Relaxed crystal structures

TiV2N (I4/mmm), relaxed in r2SCAN:
{"group": "I4/mmm", "cell": {"a": 3.04, "c": 10.181}, "sites": [["N", "2a", 0, 0, 0], ["Ti", "2b", 0, 0, 0.5], ["V", "4e", 0, 0, 0.1904]]}

V3SiN (Cmcm), relaxed in PBEsol:
{"group": "Cmcm", "cell": {"a": 2.981, "b": 9.744, "c": 7.637}, "sites": [["V", "4c", 0, 0.0446, 0.25], ["V", "8f", 0, 0.3685, 0.0446], ["Si", "4c", 0, 0.7463, 0.25], ["N", "4a", 0, 0, 0]]}

V3GaN (Cmcm), relaxed in PBEsol:
{"group": "Cmcm", "cell": {"a": 2.925, "b": 10.12, "c": 7.822}, "sites": [["V", "4c", 0, 0.033, 0.25], ["V", "8f", 0, 0.374, 0.0414], ["Ga", "4c", 0, 0.743, 0.25], ["N", "4a", 0, 0, 0]]}
